Relaxed surfaces of Ba2Mg5Ag5 (Pmmm)

Miller indices refer to the conventional cell with roughly a = 4.7 Å, b = 6.1 Å, c = 10.5 Å. A slab's termination, or an adsorbate's site, needn't be the most stable one. Unless it was free, the lattice is the bulk crystal's, which may come from another functional.

A (001) slab (5 Ag, 2 Ba and 5 Mg atoms), relaxed in r2SCAN with the first 5 atoms held:
12
Lattice="4.6185 0 0 0 6.1572 0 0 0 24.6057" pbc="T T F"
Mg 2.309 1.555 10.447
Mg 2.309 4.602 10.447
Ag 0 0 11.376
Mg 2.309 0 13.16
Ba 0 3.079 13.16
Ba 0 0 7.854
Ag 2.309 3.079 8.092
Ag 0 3.079 9.702
Ag 0 0 15.145
Mg 2.309 1.531 15.902
Mg 2.309 4.626 15.902
Ag 0 3.079 16.309

A (001) slab (5 Ag, 2 Ba and 5 Mg atoms), relaxed in r2SCAN with the first 7 atoms held:
12
Lattice="4.6185 0 0 0 6.1572 0 0 0 24.6057" pbc="T T F"
Ag 0 3.079 7.047
Mg 2.309 1.531 7.453
Mg 2.309 4.626 7.453
Ag 0 0 8.21
Mg 2.309 0 10.195
Ba 0 3.079 10.195
Ag 0 0 11.979
Mg 2.309 1.516 12.889
Mg 2.309 4.641 12.889
Ag 0 3.079 13.632
Ag 2.309 3.079 15.229
Ba 0 0 15.494

A (001) slab with H added as an adsorbate (10 Ag, 4 Ba, 1 H and 10 Mg atoms), relaxed in r2SCAN with the first 14 atoms held:
25
Lattice="4.6185 6.1572 0 -4.6185 6.1572 0 0 0 24.6057" pbc="T T F"
Ag 0 3.079 7.047
Ag 0 9.236 7.047
Mg -2.309 4.626 7.453
Mg 2.309 4.626 7.453
Mg -2.309 7.688 7.453
Mg 2.309 7.688 7.453
Ag 0 0 8.21
Ag 0 6.157 8.21
Ba 0 3.079 10.195
Mg -2.309 6.157 10.195
Mg 2.309 6.157 10.195
Ba 0 9.236 10.195
Ag 0 0 11.979
Ag 0 6.157 11.979
Mg -2.309 7.746 12.77
Mg -2.309 4.67 12.885
Mg 2.309 7.701 12.877
Mg 2.309 4.652 13.01
Ag 0.002 3.158 13.636
Ag -0.002 9.316 13.636
Ag 2.309 9.219 15.221
Ag -2.309 9.064 15.27
Ba -4.52 6.27 15.517
Ba -0.098 6.27 15.517
H -2.309 7.551 16.356

A (001) slab with H added as an adsorbate (10 Ag, 4 Ba, 1 H and 10 Mg atoms), relaxed in r2SCAN with the first 16 atoms held:
25
Lattice="4.6185 6.1572 0 -4.6185 6.1572 0 0 0 24.6057" pbc="T T F"
Ba 0 0 6.604
Ba 0 6.157 6.604
Ag -2.309 3.079 6.842
Ag 2.309 3.079 6.842
Ag 0 3.079 8.452
Ag 0 9.236 8.452
Mg -2.309 4.602 9.197
Mg 2.309 4.602 9.197
Mg -2.309 7.712 9.197
Mg 2.309 7.712 9.197
Ag 0 0 10.126
Ag 0 6.157 10.126
Ba 0 3.079 11.91
Mg -2.309 6.157 11.91
Mg 2.309 6.157 11.91
Ba 0 9.236 11.91
Ag -4.563 6.157 13.732
Ag -0.055 6.157 13.732
Mg -2.309 4.592 14.62
Mg -2.309 7.722 14.62
Mg 2.309 4.715 14.88
Mg 2.309 7.6 14.88
Ag 0 3.079 15.023
Ag 0 9.236 15.023
H 2.309 6.157 16.054

A (001) slab with H added as an adsorbate (10 Ag, 4 Ba, 1 H and 10 Mg atoms), relaxed in r2SCAN with the first 14 atoms held:
25
Lattice="4.6185 6.1572 0 -4.6185 6.1572 0 0 0 24.6057" pbc="T T F"
Ag 0 3.079 7.047
Ag 0 9.236 7.047
Mg -2.309 4.626 7.453
Mg 2.309 4.626 7.453
Mg -2.309 7.688 7.453
Mg 2.309 7.688 7.453
Ag 0 0 8.21
Ag 0 6.157 8.21
Ba 0 3.079 10.195
Mg -2.309 6.157 10.195
Mg 2.309 6.157 10.195
Ba 0 9.236 10.195
Ag 0 0 11.979
Ag 0 6.157 11.979
Mg -2.398 4.64 12.915
Mg 2.367 4.642 12.906
Mg -2.252 7.675 12.9
Mg 2.221 7.677 12.914
Ag -0.047 3.082 13.443
Ag -0.075 9.237 13.788
Ag 2.289 9.234 15.242
Ag 2.206 3.074 15.282
Ba 0.049 0.305 15.542
Ba 0.045 5.857 15.538
H 1.044 3.028 16.595

A (001) slab with H added as an adsorbate (10 Ag, 4 Ba, 1 H and 10 Mg atoms), relaxed in r2SCAN with the first 14 atoms held:
25
Lattice="4.6185 6.1572 0 -4.6185 6.1572 0 0 0 24.6057" pbc="T T F"
Ag 0 3.079 7.047
Ag 0 9.236 7.047
Mg -2.309 4.626 7.453
Mg 2.309 4.626 7.453
Mg -2.309 7.688 7.453
Mg 2.309 7.688 7.453
Ag 0 0 8.21
Ag 0 6.157 8.21
Ba 0 3.079 10.195
Mg -2.309 6.157 10.195
Mg 2.309 6.157 10.195
Ba 0 9.236 10.195
Ag 0 0 11.979
Ag 0 6.157 11.979
Mg 2.309 4.64 12.883
Mg -2.309 4.654 12.922
Mg -2.309 7.657 12.927
Mg 2.309 7.671 12.888
Ag 0 3.08 13.635
Ag 0 9.237 13.635
H -2.309 6.154 14.268
Ag 2.309 3.207 15.261
Ag 2.309 9.11 15.262
Ba -4.551 6.145 15.48
Ba -0.067 6.145 15.48

A (001) slab with Cl added as an adsorbate (10 Ag, 4 Ba, 1 Cl and 10 Mg atoms), relaxed in r2SCAN with the first 14 atoms held:
25
Lattice="4.6185 6.1572 0 -4.6185 6.1572 0 0 0 24.6057" pbc="T T F"
Ag 0 3.079 7.047
Ag 0 9.236 7.047
Mg -2.309 4.626 7.453
Mg 2.309 4.626 7.453
Mg -2.309 7.688 7.453
Mg 2.309 7.688 7.453
Ag 0 0 8.21
Ag 0 6.157 8.21
Ba 0 3.079 10.195
Mg -2.309 6.157 10.195
Mg 2.309 6.157 10.195
Ba 0 9.236 10.195
Ag 0 0 11.979
Ag 0 6.157 11.979
Mg -2.309 4.629 12.852
Mg 2.309 4.628 12.878
Mg -2.309 7.686 12.852
Mg 2.309 7.686 12.878
Ag 0 3.079 13.659
Ag 0 9.236 13.659
Ag -2.309 3.243 15.21
Ag -2.309 9.071 15.21
Ba 0.071 6.157 15.656
Ba 4.548 6.157 15.656
Cl 2.309 6.157 17.584

A (001) slab with Cl added as an adsorbate (10 Ag, 4 Ba, 1 Cl and 10 Mg atoms), relaxed in r2SCAN with the first 14 atoms held:
25
Lattice="4.6185 6.1572 0 -4.6185 6.1572 0 0 0 24.6057" pbc="T T F"
Ag 0 3.079 7.047
Ag 0 9.236 7.047
Mg -2.309 4.626 7.453
Mg 2.309 4.626 7.453
Mg -2.309 7.688 7.453
Mg 2.309 7.688 7.453
Ag 0 0 8.21
Ag 0 6.157 8.21
Ba 0 3.079 10.195
Mg -2.309 6.157 10.195
Mg 2.309 6.157 10.195
Ba 0 9.236 10.195
Ag 0 0 11.979
Ag 0 6.157 11.979
Mg -2.377 4.641 12.901
Mg 2.364 4.638 12.896
Mg -2.255 7.677 12.896
Mg 2.241 7.673 12.901
Ag -0.018 3.079 13.472
Ag -0.024 9.236 13.713
Ag -2.305 9.236 15.213
Ag 2.277 9.236 15.208
Ba 0.018 0.396 15.633
Ba 0.018 5.761 15.633
Cl 0.559 3.079 17.306

A (001) slab with CO2H added as an adsorbate (10 Ag, 4 Ba, 1 C, 1 H, 10 Mg and 2 O atoms), relaxed in r2SCAN with the first 14 atoms held:
28
Lattice="4.6185 6.1572 0 -4.6185 6.1572 0 0 0 24.6057" pbc="T T F"
Ag 0 3.079 7.047
Ag 0 9.236 7.047
Mg -2.309 4.626 7.453
Mg 2.309 4.626 7.453
Mg -2.309 7.688 7.453
Mg 2.309 7.688 7.453
Ag 0 0 8.21
Ag 0 6.157 8.21
Ba 0 3.079 10.195
Mg -2.309 6.157 10.195
Mg 2.309 6.157 10.195
Ba 0 9.236 10.195
Ag 0 0 11.979
Ag 0 6.157 11.979
Mg -2.278 4.603 12.855
Mg 2.281 4.62 12.872
Mg -2.33 7.66 12.884
Mg 2.326 7.67 12.955
Ag -0.005 9.223 13.584
Ag -0.013 3.037 13.686
Ag 2.311 3.126 15.211
Ag 2.262 9.174 15.289
Ba -0.037 6.324 15.602
Ba 0.126 12.121 15.584
C -1.959 4.408 16.975
H -0.315 3.44 17.226
O -2.386 5.57 17.158
O -0.678 4.292 17.521

A (001) slab with CO2H added as an adsorbate (10 Ag, 4 Ba, 1 C, 1 H, 10 Mg and 2 O atoms), relaxed in r2SCAN with the first 14 atoms held:
28
Lattice="4.6185 6.1572 0 -4.6185 6.1572 0 0 0 24.6057" pbc="T T F"
Ag 0 3.079 7.047
Ag 0 9.236 7.047
Mg -2.309 4.626 7.453
Mg 2.309 4.626 7.453
Mg -2.309 7.688 7.453
Mg 2.309 7.688 7.453
Ag 0 0 8.21
Ag 0 6.157 8.21
Ba 0 3.079 10.195
Mg -2.309 6.157 10.195
Mg 2.309 6.157 10.195
Ba 0 9.236 10.195
Ag 0 0 11.979
Ag 0 6.157 11.979
Mg -2.313 4.635 12.859
Mg 2.315 4.625 12.873
Mg -2.313 7.677 12.858
Mg 2.315 7.686 12.873
Ag 0.004 3.084 13.655
Ag 0.003 9.228 13.655
Ag -2.303 3.215 15.202
Ag -2.304 9.089 15.203
Ba 0.11 6.155 15.654
Ba 4.514 6.152 15.739
O 2.093 6.122 17.284
C 2.807 6.068 18.34
O 4.049 6.07 18.35
H 2.269 6.018 19.303

A (001) slab with CO2H added as an adsorbate (10 Ag, 4 Ba, 1 C, 1 H, 10 Mg and 2 O atoms), relaxed in r2SCAN with the first 14 atoms held:
28
Lattice="4.6185 6.1572 0 -4.6185 6.1572 0 0 0 24.6057" pbc="T T F"
Ag 0 3.079 7.047
Ag 0 9.236 7.047
Mg -2.309 4.626 7.453
Mg 2.309 4.626 7.453
Mg -2.309 7.688 7.453
Mg 2.309 7.688 7.453
Ag 0 0 8.21
Ag 0 6.157 8.21
Ba 0 3.079 10.195
Mg -2.309 6.157 10.195
Mg 2.309 6.157 10.195
Ba 0 9.236 10.195
Ag 0 0 11.979
Ag 0 6.157 11.979
Mg -2.337 4.641 12.887
Mg 2.336 4.641 12.887
Mg -2.283 7.679 12.885
Mg 2.282 7.68 12.886
Ag -0.001 3.083 13.568
Ag 0 9.24 13.661
Ag -2.289 9.238 15.195
Ag 2.288 9.24 15.196
Ba -0.001 0.258 15.695
Ba 0 5.906 15.696
O 0.018 1.959 17.601
O 0.014 4.206 17.602
C 0.017 3.082 18.161
H 0.018 3.081 19.269

A (001) slab (10 Ag, 4 Ba and 10 Mg atoms), relaxed in HSE06+D4 with the first 14 atoms held:
24
Lattice="4.6185 6.1572 0 -4.6185 6.1572 0 0 0 24.6057" pbc="T T F"
Ag 0 3.079 7.047
Ag 0 9.236 7.047
Mg -2.309 4.626 7.453
Mg 2.309 4.626 7.453
Mg -2.309 7.688 7.453
Mg 2.309 7.688 7.453
Ag 0 0 8.21
Ag 0 6.157 8.21
Ba 0 3.079 10.195
Mg -2.309 6.157 10.195
Mg 2.309 6.157 10.195
Ba 0 9.236 10.195
Ag 0 0 11.979
Ag 0 6.157 11.979
Mg -2.309 4.641 12.876
Mg 2.309 4.641 12.876
Mg -2.309 7.674 12.876
Mg 2.309 7.674 12.876
Ag 0 3.079 13.589
Ag 0 9.236 13.589
Ag -2.309 3.079 15.257
Ag 2.309 3.079 15.257
Ba 0 0 15.478
Ba 0 6.157 15.478

A (001) slab with CO2H added as an adsorbate (10 Ag, 4 Ba, 1 C, 1 H, 10 Mg and 2 O atoms), relaxed in HSE06+D4 with the first 14 atoms held:
28
Lattice="4.6185 6.1572 0 -4.6185 6.1572 0 0 0 24.6057" pbc="T T F"
Ag 0 3.079 7.047
Ag 0 9.236 7.047
Mg -2.309 4.626 7.453
Mg 2.309 4.626 7.453
Mg -2.309 7.688 7.453
Mg 2.309 7.688 7.453
Ag 0 0 8.21
Ag 0 6.157 8.21
Ba 0 3.079 10.195
Mg -2.309 6.157 10.195
Mg 2.309 6.157 10.195
Ba 0 9.236 10.195
Ag 0 0 11.979
Ag 0 6.157 11.979
Mg -2.314 4.627 12.848
Mg -2.313 7.682 12.846
Mg 2.314 4.615 12.858
Mg 2.314 7.692 12.859
Ag 0.003 3.086 13.605
Ag 0.003 9.224 13.608
Ag -2.302 3.212 15.221
Ag -2.306 9.088 15.221
Ba 0.105 6.152 15.623
Ba 4.515 6.149 15.729
O 2.071 6.118 17.257
C 2.777 6.067 18.31
O 4.014 6.06 18.323
H 2.236 6.027 19.272

A (001) slab (5 Ag, 2 Ba and 5 Mg atoms), relaxed in RPBE with the first 6 atoms held:
12
Lattice="4.7131 0 0 0 6.2802 0 0 0 24.7813" pbc="T T F"
Ba 0 0 6.669
Ag 2.357 3.14 6.801
Ag 0 3.14 8.503
Mg 2.357 1.584 9.262
Mg 2.357 4.696 9.262
Ag 0 0 10.209
Mg 2.357 0 12.047
Ba 0 3.14 12.02
Ag 0 0 14.052
Mg 2.357 1.573 14.789
Mg 2.357 4.708 14.789
Ag 0 3.14 15.313

A (001) slab (5 Ag, 2 Ba and 5 Mg atoms), relaxed in RPBE with the first 6 atoms held:
12
Lattice="4.7131 0 0 0 6.2802 0 0 0 24.7813" pbc="T T F"
Ag 0 3.14 6.955
Mg 2.357 1.571 7.489
Mg 2.357 4.709 7.489
Ag 0 0 8.223
Mg 2.357 0 10.243
Ba 0 3.14 10.243
Ag 0 0 12.128
Mg 2.357 1.552 13.015
Mg 2.357 4.729 13.015
Ag 0 3.14 13.766
Ag 2.357 3.14 15.465
Ba 0 0 15.633
